Relaxed structures from a DFT study of Fe in place of Al at the 180° domain wall on (21-30) in wurtzite AlN

They can include metastable forms and reference structures, such as a clean host or a free molecule. Learned potentials proposed many of the starting structures, and made any amorphous part.

The defect with the wall at one place (Al107FeN108, net moment 5 μB), relaxed in r2SCAN+rVV10:
216
Lattice="9.9454 0 0 0 8.2116 0 -0.0002 2.931 27.5021" pbc="T T T"
N 2.645 0.24 0.375
N 7.617 0.24 0.375
Al 4.559 0.252 0.381
Al 9.532 0.252 0.381
N 0.158 1.984 0.715
Al 2.073 1.971 0.718
N 5.13 1.984 0.715
Al 7.045 1.971 0.718
N 2.641 5.527 1.397
Al 4.561 5.529 1.405
N 7.613 5.527 1.397
Al 9.534 5.529 1.405
N 0.171 7.279 1.711
Al 2.058 7.272 1.702
N 5.144 7.279 1.711
Al 7.03 7.272 1.702
N 2.655 2.59 2.389
Al 4.545 2.588 2.385
N 7.627 2.59 2.389
Al 9.518 2.588 2.384
N 0.169 4.341 2.727
Al 2.06 4.346 2.722
N 5.141 4.341 2.728
Al 7.033 4.346 2.721
N 2.65 7.866 3.4
Al 4.547 7.868 3.406
N 7.623 7.866 3.4
Al 9.519 7.868 3.405
N 0.164 1.414 3.74
Al 2.062 1.412 3.743
N 5.137 1.414 3.741
Al 7.035 1.412 3.742
N 2.651 4.93 4.418
Al 4.547 4.93 4.421
N 7.623 4.93 4.418
Al 9.52 4.931 4.419
N 0.164 6.69 4.754
Al 2.063 6.691 4.754
N 5.137 6.69 4.755
Al 7.036 6.691 4.754
N 2.651 1.999 5.435
Al 4.548 1.998 5.435
N 7.623 1.999 5.434
Al 9.521 1.998 5.433
N 0.165 3.757 5.769
Al 2.062 3.758 5.771
N 5.137 3.758 5.772
Al 7.034 3.758 5.771
N 2.65 7.277 6.448
Al 4.548 7.277 6.449
N 7.623 7.277 6.448
Al 9.521 7.277 6.447
N 0.164 0.824 6.786
Al 2.062 0.825 6.788
N 5.137 0.825 6.788
Al 7.035 0.825 6.787
N 2.651 4.344 7.464
Al 4.548 4.344 7.465
N 7.622 4.344 7.463
Al 9.52 4.345 7.459
N 0.164 6.102 7.799
Al 2.062 6.103 7.802
N 5.136 6.104 7.803
Al 7.034 6.103 7.802
N 2.65 1.411 8.482
Al 4.548 1.411 8.482
N 7.623 1.411 8.481
Al 9.522 1.411 8.479
N 0.163 3.173 8.808
Al 2.061 3.171 8.818
N 5.137 3.171 8.818
Al 7.034 3.17 8.816
N 2.65 6.69 9.496
Al 4.548 6.69 9.496
N 7.623 6.688 9.496
Al 9.521 6.687 9.492
N 0.163 8.443 9.829
Al 2.061 8.449 9.836
N 5.137 8.449 9.836
Al 7.034 8.448 9.833
N 2.654 3.761 10.508
Al 4.548 3.759 10.51
N 7.622 3.757 10.51
Al 9.519 3.761 10.499
N 0.164 5.517 10.849
Al 2.062 5.517 10.851
N 5.138 5.517 10.852
Al 7.034 5.516 10.852
N 2.654 9.031 11.531
Al 4.549 9.032 11.531
N 7.621 9.035 11.529
Al 9.519 9.028 11.522
N 0.186 2.566 11.805
Al 2.074 2.583 11.86
N 5.128 2.584 11.863
Al 7.023 2.581 11.854
N 2.653 6.103 12.543
Al 4.548 6.106 12.543
N 7.622 6.101 12.546
Al 9.519 6.112 12.539
N 0.162 7.869 12.884
Al 2.059 7.859 12.883
N 5.137 7.863 12.889
Al 7.032 7.861 12.882
N 2.654 3.173 13.562
Al 4.553 3.169 13.568
N 7.563 3.171 13.559
Fe 9.524 3.169 13.565
Al 2.072 4.933 13.907
N 5.132 4.932 13.902
Al 7.022 4.936 13.907
N 0.19 4.989 13.913
N 2.657 8.443 14.58
N 7.628 8.444 14.58
Al 9.513 8.439 14.59
Al 4.542 8.45 14.589
N 0.169 1.949 14.941
Al 2.085 1.984 14.894
N 5.116 1.986 14.901
Al 7.036 1.977 14.893
N 2.648 5.533 15.582
Al 4.56 5.547 15.578
N 7.615 5.528 15.579
Al 9.53 5.547 15.587
N 0.154 7.273 15.93
Al 2.069 7.263 15.914
N 5.133 7.276 15.92
Al 7.046 7.261 15.915
Al 0.268 2.596 16.695
N 2.182 2.589 16.675
Al 5.227 2.597 16.678
N 7.143 2.581 16.67
Al 2.75 4.32 17.015
N 4.664 4.331 17.011
Al 7.716 4.311 17.011
N 9.632 4.327 17.014
Al 0.258 7.877 17.705
N 2.178 7.873 17.693
Al 5.231 7.874 17.701
N 7.151 7.87 17.692
Al 2.763 9.617 18.002
N 4.649 9.623 18.01
Al 7.733 9.617 18
N 9.62 9.624 18.019
Al 0.273 4.934 18.683
N 2.164 4.936 18.686
Al 5.247 4.934 18.681
N 7.138 4.934 18.684
Al 2.758 6.693 19.019
N 4.65 6.687 19.025
Al 7.731 6.691 19.018
N 9.623 6.687 19.027
Al 0.272 10.213 19.71
N 2.169 10.212 19.7
Al 5.245 10.213 19.704
N 7.141 10.211 19.698
Al 2.757 3.758 20.039
N 4.654 3.76 20.037
Al 7.73 3.757 20.038
N 9.627 3.761 20.04
Al 0.271 7.276 20.72
N 2.168 7.276 20.716
Al 5.244 7.276 20.719
N 7.141 7.275 20.715
Al 2.756 9.037 21.053
N 4.654 9.036 21.053
Al 7.728 9.036 21.052
N 9.627 9.035 21.056
Al 0.27 4.344 21.732
N 2.168 4.345 21.73
Al 5.242 4.344 21.731
N 7.14 4.344 21.73
Al 2.756 6.104 22.069
N 4.654 6.103 22.07
Al 7.729 6.103 22.069
N 9.626 6.103 22.071
N 2.168 9.623 22.748
Al 5.241 9.622 22.749
N 7.14 9.623 22.747
Al 0.269 9.622 22.751
Al 2.757 3.171 23.081
N 4.654 3.171 23.084
Al 7.73 3.171 23.081
N 9.627 3.171 23.084
Al 0.27 6.69 23.762
N 2.167 6.687 23.762
Al 5.243 6.689 23.761
N 7.14 6.687 23.762
Al 2.758 8.445 24.097
N 4.654 8.447 24.102
Al 7.73 8.445 24.097
N 9.627 8.447 24.103
Al 0.271 3.756 24.781
N 2.163 3.76 24.774
Al 5.244 3.755 24.781
N 7.136 3.76 24.774
Al 2.759 5.513 25.119
N 4.65 5.512 25.114
Al 7.732 5.513 25.119
N 9.622 5.512 25.114
Al 0.274 9.041 25.801
N 2.16 9.034 25.792
Al 5.247 9.041 25.8
N 7.133 9.034 25.791
Al 2.744 10.784 26.098
N 4.663 10.787 26.105
Al 7.716 10.784 26.097
N 9.636 10.787 26.106
Al 0.259 6.131 26.785
N 2.174 6.117 26.788
Al 5.231 6.131 26.785
N 7.146 6.117 26.788
Al 2.745 7.849 27.122
Al 7.717 7.849 27.121
N 4.66 7.861 27.127
N 9.632 7.861 27.127

The defect with the wall at one place (Al107FeN108, net moment 5 μB), relaxed in r2SCAN+rVV10:
216
Lattice="9.9454 0 0 0 8.2116 0 -0.0002 2.931 27.5021" pbc="T T T"
N 2.644 0.24 0.375
N 7.617 0.24 0.375
Al 4.559 0.252 0.381
Al 9.532 0.252 0.381
N 0.157 1.984 0.714
Al 2.072 1.971 0.717
N 5.13 1.984 0.715
Al 7.045 1.971 0.717
N 2.64 5.527 1.397
Al 4.56 5.529 1.405
N 7.613 5.527 1.397
Al 9.533 5.53 1.404
N 0.171 7.279 1.711
Al 2.057 7.272 1.702
N 5.143 7.279 1.711
Al 7.03 7.272 1.702
N 2.654 2.59 2.389
Al 4.545 2.588 2.384
N 7.627 2.59 2.388
Al 9.518 2.588 2.383
N 0.169 4.341 2.727
Al 2.06 4.346 2.722
N 5.141 4.341 2.728
Al 7.033 4.346 2.722
N 2.65 7.866 3.401
Al 4.546 7.868 3.406
N 7.623 7.866 3.4
Al 9.519 7.868 3.405
N 0.164 1.415 3.74
Al 2.062 1.412 3.742
N 5.137 1.415 3.741
Al 7.035 1.412 3.742
N 2.651 4.93 4.419
Al 4.547 4.93 4.421
N 7.623 4.93 4.418
Al 9.52 4.931 4.42
N 0.164 6.691 4.754
Al 2.063 6.691 4.754
N 5.137 6.691 4.755
Al 7.036 6.691 4.754
N 2.651 1.999 5.434
Al 4.548 1.999 5.434
N 7.623 1.999 5.434
Al 9.521 1.999 5.433
N 0.165 3.758 5.769
Al 2.062 3.759 5.772
N 5.137 3.758 5.773
Al 7.035 3.759 5.771
N 2.651 7.277 6.449
Al 4.548 7.277 6.449
N 7.623 7.277 6.449
Al 9.522 7.278 6.448
N 0.165 0.825 6.786
Al 2.062 0.825 6.788
N 5.137 0.825 6.788
Al 7.035 0.825 6.787
N 2.651 4.344 7.465
Al 4.548 4.344 7.465
N 7.623 4.345 7.464
Al 9.521 4.345 7.459
N 0.165 6.103 7.8
Al 2.063 6.104 7.803
N 5.137 6.104 7.804
Al 7.035 6.104 7.803
N 2.65 1.412 8.482
Al 4.548 1.412 8.482
N 7.624 1.412 8.481
Al 9.522 1.412 8.479
N 0.164 3.174 8.81
Al 2.062 3.172 8.819
N 5.138 3.171 8.819
Al 7.035 3.171 8.818
N 2.651 6.69 9.496
Al 4.549 6.69 9.497
N 7.624 6.688 9.497
Al 9.522 6.687 9.492
N 0.164 8.443 9.828
Al 2.062 8.449 9.835
N 5.138 8.449 9.835
Al 7.035 8.448 9.833
N 2.655 3.761 10.51
Al 4.549 3.76 10.511
N 7.623 3.758 10.512
Al 9.52 3.763 10.5
N 0.164 5.519 10.851
Al 2.063 5.518 10.852
N 5.139 5.518 10.854
Al 7.035 5.517 10.853
N 2.655 9.032 11.528
Al 4.55 9.033 11.528
N 7.623 9.036 11.527
Al 9.52 9.029 11.52
N 0.187 2.566 11.807
Al 2.076 2.583 11.864
N 5.13 2.582 11.864
Al 7.027 2.581 11.859
N 2.654 6.105 12.545
Al 4.551 6.106 12.548
N 7.623 6.104 12.549
Al 9.521 6.112 12.543
N 0.164 7.872 12.882
Al 2.061 7.864 12.882
N 5.139 7.866 12.886
Al 7.035 7.866 12.883
N 2.653 3.167 13.564
Al 4.556 3.169 13.563
N 7.561 3.167 13.565
Fe 9.527 3.169 13.563
Al 2.075 4.931 13.902
N 5.129 4.934 13.907
Al 7.024 4.936 13.902
N 0.186 4.99 13.918
N 2.657 8.446 14.577
Al 4.546 8.443 14.585
Al 9.519 8.435 14.587
N 7.628 8.45 14.579
Al 2.073 1.99 14.928
N 5.134 1.989 14.924
Al 7.022 1.987 14.932
N 0.191 1.951 14.969
N 2.66 5.515 15.602
Al 4.544 5.523 15.61
N 7.629 5.514 15.597
Al 9.514 5.524 15.618
N 0.151 7.266 15.923
Al 2.071 7.264 15.905
N 5.129 7.268 15.914
Al 7.047 7.264 15.906
N 2.649 2.6 16.599
Al 4.56 2.611 16.596
N 7.617 2.595 16.596
Al 9.531 2.609 16.606
N 0.159 4.34 16.937
Al 2.074 4.33 16.93
N 5.133 4.341 16.935
Al 7.046 4.328 16.93
Al 0.258 7.88 17.695
N 2.173 7.866 17.686
Al 5.231 7.875 17.692
N 7.146 7.863 17.686
Al 2.746 9.595 18.031
N 4.662 9.607 18.028
Al 7.715 9.593 18.033
N 9.628 9.608 18.038
Al 0.258 4.942 18.718
N 2.177 4.939 18.708
Al 5.231 4.941 18.716
N 7.151 4.938 18.707
Al 2.76 6.685 19.013
N 4.647 6.691 19.022
Al 7.733 6.684 19.014
N 9.62 6.692 19.024
Al 0.272 10.212 19.702
N 2.163 10.213 19.702
Al 5.245 10.212 19.698
N 7.135 10.213 19.703
Al 2.757 3.759 20.033
N 4.649 3.754 20.039
Al 7.73 3.758 20.034
N 9.622 3.755 20.041
Al 0.271 7.281 20.719
N 2.168 7.279 20.712
Al 5.244 7.28 20.717
N 7.14 7.278 20.712
Al 2.756 9.036 21.055
N 4.653 9.038 21.055
Al 7.728 9.036 21.056
N 9.626 9.038 21.058
Al 0.27 4.343 21.734
N 2.167 4.343 21.73
Al 5.242 4.342 21.733
N 7.139 4.343 21.73
Al 2.754 6.103 22.065
N 4.653 6.102 22.066
Al 7.727 6.103 22.066
N 9.626 6.103 22.067
N 2.167 9.623 22.749
Al 5.24 9.623 22.749
N 7.139 9.623 22.749
Al 0.268 9.623 22.751
Al 2.756 3.172 23.081
N 4.653 3.171 23.084
Al 7.729 3.172 23.081
N 9.625 3.171 23.085
Al 0.269 6.689 23.76
N 2.167 6.687 23.76
Al 5.242 6.689 23.759
N 7.139 6.687 23.76
Al 2.757 8.445 24.097
N 4.654 8.447 24.102
Al 7.73 8.445 24.097
N 9.626 8.447 24.103
Al 0.271 3.756 24.782
N 2.162 3.76 24.774
Al 5.244 3.756 24.781
N 7.135 3.76 24.774
Al 2.759 5.514 25.117
N 4.649 5.512 25.113
Al 7.731 5.514 25.117
N 9.622 5.512 25.113
Al 0.273 9.041 25.801
N 2.16 9.034 25.791
Al 5.246 9.04 25.8
N 7.133 9.034 25.791
Al 2.743 10.783 26.098
N 4.663 10.786 26.106
Al 7.716 10.784 26.097
N 9.635 10.786 26.106
Al 0.258 6.131 26.785
N 2.173 6.118 26.787
Al 5.231 6.131 26.785
N 7.146 6.117 26.787
Al 2.745 7.849 27.122
Al 7.717 7.849 27.121
N 4.659 7.861 27.127
N 9.631 7.861 27.127
